Relaxed structures from a DFT study of gaseous AsMe2(NCO); name: (isocyanato)dimethylarsine

They can include metastable forms and fragments. An ion may have rearranged or come apart. Learned potentials proposed many of the starting structures.

The neutral form of AsMe2(NCO) (1 As, 3 C, 6 H, 1 N and 1 O atoms, singlet), relaxed in ωB97X-D3(BJ):
12
pbc="F F F"
As -0.294 -0.22 -0.845
C 1.372 -1.011 -0.214
H 2.19 -0.706 -0.867
H 1.58 -0.696 0.808
H 1.277 -2.099 -0.254
C -1.378 -0.695 0.704
H -0.868 -0.415 1.626
H -1.551 -1.774 0.691
H -2.34 -0.185 0.646
O -0.078 3.685 -1.223
C -0.007 2.599 -0.795
N 0.098 1.517 -0.279

The cation of AsMe2(NCO) (1 As, 3 C, 6 H, 1 N and 1 O atoms, charge +1, doublet), relaxed in ωB97X-D3(BJ):
12
pbc="F F F"
As -0.222 -0.21 0.556
C 1.143 -1.203 -0.366
H 2.075 -1.139 0.193
H 0.816 -2.241 -0.442
H 1.253 -0.756 -1.357
C -1.899 -0.205 -0.368
H -2.598 0.423 0.183
H -2.266 -1.229 -0.432
H -1.717 0.207 -1.364
O 1.994 2.755 1.617
C 1.17 2.107 1.154
N 0.251 1.491 0.624

The anion of AsMe2(NCO) (1 As, 3 C, 6 H, 1 N and 1 O atoms, charge -1, doublet), relaxed in ωB97X-D3(BJ):
12
pbc="F F F"
As -0.415 -0.882 -0.984
C 1.379 -1.028 -0.204
H 2.123 -1.12 -0.997
H 1.556 -0.109 0.357
H 1.446 -1.899 0.455
C -1.375 -0.856 0.726
H -1.085 0.063 1.237
H -1.117 -1.731 1.33
H -2.453 -0.85 0.548
O -0.111 3.748 -1.57
C -0.02 2.796 -0.818
N 0.071 1.869 -0.081

The neutral form of AsMe(NCO) (1 As, 2 C, 3 H, 1 N and 1 O atoms, doublet), relaxed in ωB97X-D3(BJ):
8
pbc="F F F"
As 0.851 -0.853 -0.204
C 0.131 0.386 -1.522
H -0.947 0.243 -1.619
H 0.611 0.196 -2.483
H 0.328 1.414 -1.213
O -0.489 -0.683 3.494
C -0.307 -0.485 2.358
N -0.179 -0.219 1.189

The cation of AsMe(NCO) (1 As, 2 C, 3 H, 1 N and 1 O atoms, charge +1, singlet), relaxed in ωB97X-D3(BJ):
8
pbc="F F F"
As 0.956 -0.475 0.357
C -0.521 -1.436 -0.361
H -1.397 -1.24 0.269
H -0.74 -1.049 -1.363
H -0.299 -2.502 -0.392
O 1.022 3.321 0.756
C 0.708 2.253 0.516
N 0.271 1.129 0.219

The anion of AsMe(NCO) (1 As, 2 C, 3 H, 1 N and 1 O atoms, charge -1, singlet), relaxed in ωB97X-D3(BJ):
8
pbc="F F F"
As 0.698 1.128 0.505
C 0.668 0.409 -1.347
H 1.064 -0.609 -1.403
H 1.316 1.062 -1.944
H -0.334 0.43 -1.784
O -1.79 -1.393 2.8
C -1.129 -0.793 1.998
N -0.493 -0.234 1.176
